Relaxed structures from a DFT study of these cases:
- S in place of one W atom 1.2 Å below the Si-terminated tetragonal WSi2(112) surface
- S in place of one W atom 3.1 Å below the Si-terminated tetragonal WSi2(112) surface
- S in place of one W atom 5.1 Å below the Si-terminated tetragonal WSi2(112) surface

They can include metastable forms, forms that only their symmetry keeps from distorting, and reference structures, such as a clean host or a free molecule. Many lattices were held, and may come from another functional. Learned potentials proposed many of the starting structures, and made any amorphous part.

A slab (1 S, 48 Si and 19 W atoms), relaxed in rev-vdW-DF2 with the first 20 atoms held:
68
Lattice="9.1245 0 0 -4.5622 9.0855 0 0 0 24" pbc="T T F"
Si 2.281 3.577 5.5
Si 6.843 3.577 5.5
Si -2.281 8.12 5.5
Si 2.281 8.12 5.5
Si 0 2.423 6.17
Si 4.562 2.423 6.17
Si 0 6.966 6.17
Si 4.562 6.966 6.17
W 2.281 1.302 6.821
W 6.843 1.302 6.821
W -2.281 5.844 6.821
W 2.281 5.844 6.821
Si 0 0.18 7.473
Si 4.562 0.18 7.473
Si 0 4.723 7.473
Si 4.562 4.723 7.473
Si 2.281 3.569 8.143
Si 6.843 3.569 8.143
Si -2.281 8.111 8.143
Si 2.281 8.111 8.143
W -0.007 2.438 8.823
W 4.569 2.437 8.827
W 0.001 6.983 8.818
W 4.559 6.982 8.82
Si 2.281 1.305 9.419
Si 6.844 1.299 9.418
Si -2.285 5.848 9.417
Si 2.282 5.842 9.435
Si 0.003 0.157 10.116
Si 4.557 0.156 10.113
Si 0.005 4.693 10.11
Si 4.556 4.698 10.112
W 2.28 3.562 10.775
W 6.845 3.572 10.793
W -2.289 8.122 10.776
W 2.287 8.105 10.784
Si 0.011 2.434 11.448
Si -0.002 6.975 11.402
Si 4.564 6.983 11.443
Si 4.555 2.435 11.451
Si 2.282 1.32 12.126
Si 6.845 1.299 12.105
Si 2.286 5.82 12.15
Si -2.287 5.855 12.098
W 0.001 4.723 12.749
W 4.57 4.704 12.739
W 4.562 0.13 12.776
W -0.008 0.163 12.776
Si 2.228 8.13 13.281
Si 6.861 3.55 13.372
Si 2.284 3.652 13.405
Si -2.276 8.108 13.375
Si 0.012 2.432 14.135
Si -0.056 6.938 14.053
Si 4.567 2.522 14.17
Si 4.556 6.882 14.157
W 2.31 1.269 14.672
W 6.87 1.266 14.664
W -2.304 5.789 14.657
Si 4.591 0.44 15.407
Si 0.042 4.69 15.359
Si 4.436 4.713 15.422
Si 0.031 0.332 15.462
Si 2.754 7.733 15.496
Si -2.578 7.989 15.834
Si 2.183 3.481 15.875
Si 6.639 3.472 15.853
S 0.79 6.881 16.234

A slab (1 S, 48 Si and 19 W atoms), relaxed in rev-vdW-DF2 with the first 20 atoms held:
68
Lattice="9.1245 0 0 -4.5622 9.0855 0 0 0 24" pbc="T T F"
Si 2.281 3.577 5.5
Si 6.843 3.577 5.5
Si -2.281 8.12 5.5
Si 2.281 8.12 5.5
Si 0 2.423 6.17
Si 4.562 2.423 6.17
Si 0 6.966 6.17
Si 4.562 6.966 6.17
W 2.281 1.302 6.821
W 6.843 1.302 6.821
W -2.281 5.844 6.821
W 2.281 5.844 6.821
Si 0 0.18 7.473
Si 4.562 0.18 7.473
Si 0 4.723 7.473
Si 4.562 4.723 7.473
Si 2.281 3.569 8.143
Si 6.843 3.569 8.143
Si -2.281 8.111 8.143
Si 2.281 8.111 8.143
W -0.006 2.437 8.815
W 4.568 2.438 8.822
W 0.004 6.981 8.812
W 4.557 6.98 8.817
Si 2.281 1.303 9.42
Si 6.842 1.297 9.415
Si -2.281 5.85 9.417
Si 2.279 5.839 9.436
Si 0.005 0.152 10.109
Si 4.559 0.157 10.11
Si 0.003 4.698 10.107
Si 4.559 4.7 10.125
W 2.285 3.564 10.771
W 6.836 3.574 10.779
W -2.28 8.112 10.763
W 2.281 8.095 10.78
Si 0.008 2.434 11.438
Si -0.007 6.979 11.448
Si 4.55 2.446 11.47
Si 4.564 6.972 11.459
Si 2.289 1.325 12.125
Si 6.839 1.3 12.075
Si -2.269 5.849 12.107
Si 2.27 5.803 12.141
W 0.011 0.157 12.723
W 4.564 0.159 12.728
W -0.019 4.689 12.728
W 4.563 4.718 12.783
Si 2.293 8.143 13.271
Si 6.833 3.529 13.362
Si 2.299 3.664 13.433
Si -2.287 8.094 13.35
Si -0.014 2.415 14.11
Si 4.555 2.431 14.234
Si 0.096 6.942 14.191
Si 4.557 6.951 14.204
W 6.857 1.217 14.615
W 2.278 1.288 14.67
W -2.224 5.816 14.662
Si -0.023 0.221 15.35
Si 4.636 0.217 15.38
Si 4.837 4.571 15.433
Si -0.024 4.666 15.379
Si 2.353 7.552 15.529
Si -2.064 8.049 15.795
Si 6.962 3.395 15.866
Si 1.973 3.461 15.931
S 3.379 4.756 17.012

A slab (1 S, 48 Si and 19 W atoms), relaxed in rev-vdW-DF2 with the first 20 atoms held:
68
Lattice="9.1245 0 0 -4.5622 9.0855 0 0 0 24" pbc="T T F"
Si 2.281 3.577 5.5
Si 6.843 3.577 5.5
Si -2.281 8.12 5.5
Si 2.281 8.12 5.5
Si 0 2.423 6.17
Si 4.562 2.423 6.17
Si 0 6.966 6.17
Si 4.562 6.966 6.17
W 2.281 1.302 6.821
W 6.843 1.302 6.821
W -2.281 5.844 6.821
W 2.281 5.844 6.821
Si 0 0.18 7.473
Si 4.562 0.18 7.473
Si 0 4.723 7.473
Si 4.562 4.723 7.473
Si 2.281 3.569 8.143
Si 6.843 3.569 8.143
Si -2.281 8.111 8.143
Si 2.281 8.111 8.143
W -0.006 2.435 8.82
W 4.567 2.435 8.818
W 0.004 6.983 8.81
W 4.559 6.982 8.815
Si 2.28 1.301 9.419
Si 6.843 1.298 9.418
Si 2.281 5.843 9.432
Si -2.282 5.854 9.417
Si 0.004 0.149 10.115
Si 4.558 0.153 10.107
Si 0.008 4.699 10.102
Si 4.56 4.701 10.11
W 2.285 3.561 10.764
W 6.84 3.579 10.77
W -2.286 8.122 10.769
W 2.285 8.091 10.811
Si 0.008 6.979 11.434
Si 0.014 2.438 11.454
Si 4.548 2.449 11.452
Si 4.56 6.978 11.457
Si 2.285 1.323 12.134
Si 6.83 1.325 12.065
Si 2.289 5.802 12.105
Si -2.267 5.859 12.099
W 4.57 0.146 12.738
W -0.01 4.707 12.705
W 4.577 4.721 12.742
W -0.023 0.136 12.76
Si 6.865 3.579 13.354
Si 2.28 3.676 13.403
Si -2.304 8.111 13.37
Si 2.281 8.233 13.392
Si -0.034 6.989 14.101
Si -0.004 2.389 14.192
Si 4.537 2.459 14.171
Si 4.679 6.921 14.21
W 6.832 1.367 14.622
W 2.28 1.265 14.677
W -2.204 5.816 14.681
S 2.009 6.838 15.2
Si -0.007 4.585 15.319
Si 9.061 0.102 15.405
Si 4.602 0.253 15.372
Si 4.421 4.751 15.381
Si 2.192 3.502 15.841
Si 6.549 3.523 15.823
Si -2.002 8.06 15.879
Si 2.231 8.666 16.591

A slab (1 S, 48 Si and 19 W atoms), relaxed in rev-vdW-DF2 with the first 20 atoms held:
68
Lattice="9.1245 0 0 -4.5622 9.0855 0 0 0 24" pbc="T T F"
Si 2.281 3.577 5.5
Si 6.843 3.577 5.5
Si -2.281 8.12 5.5
Si 2.281 8.12 5.5
Si 0 2.423 6.17
Si 4.562 2.423 6.17
Si 0 6.966 6.17
Si 4.562 6.966 6.17
W 2.281 1.302 6.821
W 6.843 1.302 6.821
W -2.281 5.844 6.821
W 2.281 5.844 6.821
Si 0 0.18 7.473
Si 4.562 0.18 7.473
Si 0 4.723 7.473
Si 4.562 4.723 7.473
Si 2.281 3.569 8.143
Si 6.843 3.569 8.143
Si -2.281 8.111 8.143
Si 2.281 8.111 8.143
W 0.004 2.428 8.79
W 4.56 2.441 8.838
W 0.001 6.983 8.818
W 4.562 6.985 8.812
Si 2.278 1.298 9.418
Si 6.849 1.293 9.418
Si -2.28 5.841 9.403
Si 2.282 5.84 9.418
Si 4.565 0.138 10.122
Si 0.003 0.157 10.112
Si 4.561 4.719 10.119
Si -0.001 4.701 10.207
W 6.844 3.557 10.745
W 2.281 3.569 10.775
W -2.281 8.109 10.777
W 2.289 8.109 10.776
Si 0.014 2.44 11.364
Si 4.569 2.426 11.456
Si 0.009 6.981 11.462
Si 4.546 6.993 11.469
Si -2.283 5.843 12.046
Si 2.276 1.308 12.114
Si 6.869 1.284 12.096
Si 2.167 5.795 12.135
W 4.573 0.15 12.746
W 4.607 4.698 12.733
W 0.01 0.208 12.762
Si 2.403 3.591 13.332
Si 6.678 3.424 13.366
Si -2.252 8.09 13.375
Si 2.282 8.084 13.37
S -0.434 4.391 13.517
Si 4.595 6.974 14.162
Si 4.527 2.443 14.263
Si 0.042 7.126 14.41
Si -0.057 2.313 14.619
W -2.231 5.776 14.645
W 6.831 1.231 14.702
W 2.27 1.273 14.662
W 2.345 5.821 14.68
Si 0.008 0.042 15.396
Si 4.54 0.189 15.416
Si 4.555 4.799 15.387
Si -0.002 4.876 15.713
Si 1.997 3.493 15.855
Si -2.335 7.996 15.946
Si 2.266 8.015 15.943
Si 6.421 3.408 16.005

A slab (1 S, 48 Si and 19 W atoms), relaxed in rev-vdW-DF2 with the first 20 atoms held:
68
Lattice="9.1245 0 0 -4.5622 9.0855 0 0 0 24" pbc="T T F"
Si 2.281 3.577 5.5
Si 6.843 3.577 5.5
Si -2.281 8.12 5.5
Si 2.281 8.12 5.5
Si 0 2.423 6.17
Si 4.562 2.423 6.17
Si 0 6.966 6.17
Si 4.562 6.966 6.17
W 2.281 1.302 6.821
W 6.843 1.302 6.821
W -2.281 5.844 6.821
W 2.281 5.844 6.821
Si 0 0.18 7.473
Si 4.562 0.18 7.473
Si 0 4.723 7.473
Si 4.562 4.723 7.473
Si 2.281 3.569 8.143
Si 6.843 3.569 8.143
Si -2.281 8.111 8.143
Si 2.281 8.111 8.143
W 0 2.431 8.795
W 4.562 2.442 8.841
W 0 6.982 8.817
W 4.561 6.983 8.808
Si 2.273 1.295 9.416
Si 6.851 1.293 9.415
Si -2.283 5.839 9.406
Si 2.281 5.839 9.409
Si 4.563 0.138 10.123
Si 0.002 0.165 10.113
Si 4.563 4.716 10.117
Si 0 4.708 10.224
W 2.272 3.565 10.772
W 6.851 3.564 10.77
W -2.289 8.102 10.768
W 2.291 8.106 10.769
Si 0.001 2.465 11.406
Si 4.564 2.426 11.457
Si 0.003 6.988 11.454
Si 4.56 6.987 11.456
Si 2.267 1.285 12.088
Si 6.859 1.284 12.092
Si -2.222 5.804 12.073
Si 2.226 5.805 12.083
W 4.563 0.148 12.744
W 0.004 0.198 12.746
W 4.566 4.704 12.72
Si 2.428 3.523 13.316
Si 6.71 3.516 13.321
Si -2.263 8.077 13.37
Si 2.257 8.082 13.365
S -0.028 4.66 13.92
Si 4.571 6.945 14.131
Si 4.559 2.462 14.218
Si -0.019 2.304 14.538
Si 0 7.206 14.471
W 2.284 1.258 14.642
W -2.224 5.761 14.614
W 2.212 5.772 14.634
W 6.847 1.266 14.653
Si 0.009 0.045 15.367
Si 4.558 0.264 15.448
Si 4.527 4.769 15.38
Si 2.081 3.42 15.925
Si 6.577 3.462 15.952
Si -2.286 7.996 15.975
Si 2.334 7.999 15.952
Si 0.037 4.87 16.173

A slab (1 S, 48 Si and 19 W atoms), relaxed in rev-vdW-DF2 with the first 20 atoms held:
68
Lattice="9.1245 0 0 -4.5622 9.0855 0 0 0 24" pbc="T T F"
Si 2.281 3.577 5.5
Si 6.843 3.577 5.5
Si -2.281 8.12 5.5
Si 2.281 8.12 5.5
Si 0 2.423 6.17
Si 4.562 2.423 6.17
Si 0 6.966 6.17
Si 4.562 6.966 6.17
W 2.281 1.302 6.821
W 6.843 1.302 6.821
W -2.281 5.844 6.821
W 2.281 5.844 6.821
Si 0 0.18 7.473
Si 4.562 0.18 7.473
Si 0 4.723 7.473
Si 4.562 4.723 7.473
Si 2.281 3.569 8.143
Si 6.843 3.569 8.143
Si -2.281 8.111 8.143
Si 2.281 8.111 8.143
W 0.017 2.436 8.828
W 4.587 2.438 8.825
W -0.022 6.975 8.805
W 4.551 6.987 8.863
Si 2.212 5.706 9.332
Si 2.333 1.287 9.419
Si 6.865 1.296 9.424
Si -2.266 5.841 9.442
Si 4.702 0.109 10.138
Si 0.085 0.227 10.146
Si 0.013 4.704 10.119
Si 4.607 4.68 10.128
S 2.773 7.397 10.712
W 2.323 3.556 10.754
W 6.881 3.56 10.77
W -2.271 8.107 10.778
Si 4.606 2.428 11.48
Si 0.041 2.461 11.493
Si -0.022 7.029 11.465
Si 4.775 6.976 11.669
Si 6.901 1.237 12.1
Si 2.344 1.285 12.097
Si -2.179 5.805 12.136
Si 2.371 5.673 12.181
W 4.623 0.149 12.737
W 0.08 4.724 12.727
W 0.063 0.193 12.783
W 4.647 4.676 12.762
Si 2.358 3.509 13.423
Si 6.907 3.523 13.365
Si -2.215 8.086 13.396
Si 2.329 8.157 13.416
Si 0.07 2.471 14.282
Si 4.635 2.465 14.289
Si 0.052 7.017 14.326
Si 4.635 7.023 14.372
W 2.344 1.252 14.664
W 6.906 1.299 14.711
W -2.219 5.801 14.696
W 2.344 5.825 14.654
Si 0.061 0.187 15.409
Si 4.627 0.175 15.376
Si 0.107 4.714 15.366
Si 4.628 4.707 15.391
Si 7.037 3.496 15.898
Si -2.223 8.032 15.95
Si 2.333 8.035 15.92
Si 2.454 3.49 15.975

A slab (1 S, 48 Si and 19 W atoms), relaxed in rev-vdW-DF2 with the first 20 atoms held:
68
Lattice="9.1245 0 0 -4.5622 9.0855 0 0 0 24" pbc="T T F"
Si 2.281 3.577 5.5
Si 6.843 3.577 5.5
Si -2.281 8.12 5.5
Si 2.281 8.12 5.5
Si 0 2.423 6.17
Si 4.562 2.423 6.17
Si 0 6.966 6.17
Si 4.562 6.966 6.17
W 2.281 1.302 6.821
W 6.843 1.302 6.821
W -2.281 5.844 6.821
W 2.281 5.844 6.821
Si 0 0.18 7.473
Si 4.562 0.18 7.473
Si 0 4.723 7.473
Si 4.562 4.723 7.473
Si 2.281 3.569 8.143
Si 6.843 3.569 8.143
Si -2.281 8.111 8.143
Si 2.281 8.111 8.143
W 0.003 2.433 8.822
W 4.564 2.439 8.819
W -0.006 6.972 8.791
W 4.569 6.981 8.826
Si 2.255 1.293 9.418
Si 6.85 1.295 9.419
Si -2.282 5.838 9.425
Si 2.297 5.845 9.35
Si 4.533 0.178 10.045
Si 0.022 4.694 10.103
Si 4.563 4.707 10.113
Si 9.006 0.112 10.151
W 2.292 3.599 10.773
W 6.858 3.56 10.77
W -2.247 8.11 10.772
Si -0.169 6.866 11.441
S 1.836 7.838 11.446
Si 0.037 2.436 11.466
Si 4.592 2.438 11.46
Si 4.632 7.022 11.45
Si 2.321 1.277 12.083
Si 6.91 1.348 12.142
Si -2.322 5.811 12.137
Si 2.269 5.713 12.256
W 4.633 0.13 12.709
W 4.563 4.707 12.732
W 0.053 0.156 12.76
W -0.006 4.679 12.758
Si 2.282 3.502 13.413
Si 6.858 3.545 13.384
Si -2.25 8.069 13.376
Si 2.438 8.078 13.652
Si 4.588 2.442 14.245
Si 0.017 2.447 14.279
Si 0.023 6.988 14.348
Si 4.616 6.999 14.36
W 2.328 1.234 14.653
W 6.872 1.259 14.687
W -2.25 5.793 14.688
W 2.316 5.782 14.739
Si -0.001 0.183 15.416
Si 4.579 0.178 15.363
Si 0.008 4.69 15.394
Si 4.569 4.695 15.378
Si 2.184 3.445 15.936
Si 6.704 3.462 15.918
Si -2.418 8.011 15.928
Si 2.049 8.005 16.143
